Relaxed crystal structures

NaNdTe2 (I41/amd), relaxed in r2SCAN+rVV10:
{"group": "I4_1/amd", "origin": 2, "cell": {"a": 6.359, "c": 12.957}, "sites": [["Na", "4a", 0, 0.75, 0.125], ["Nd", "4b", 0, 0.25, 0.375], ["Te", "8e", 0, 0.25, 0.1315]]}

RbNaIn2Te4 (R-3m), relaxed in r2SCAN+rVV10:
{"group": "R-3m", "cell": {"a": 4.331, "c": 47.966}, "sites": [["Na", "3a", 0, 0, 0], ["Rb", "3b", 0, 0, 0.5], ["In", "6c", 0, 0, 0.2558], ["Te", "6c", 0, 0, 0.3761], ["Te", "6c", 0, 0, 0.1119]]}

RbNaIn2Te4 (I-4), relaxed in r2SCAN+rVV10:
{"group": "I-4", "cell": {"a": 7.933, "c": 9.686}, "sites": [["Rb", "2a", 0, 0, 0], ["In", "2b", 0, 0, 0.5], ["In", "2c", 0, 0.5, 0.25], ["Na", "2d", 0, 0.5, 0.75], ["Te", "8g", 0.2709, 0.3068, 0.1482]]}
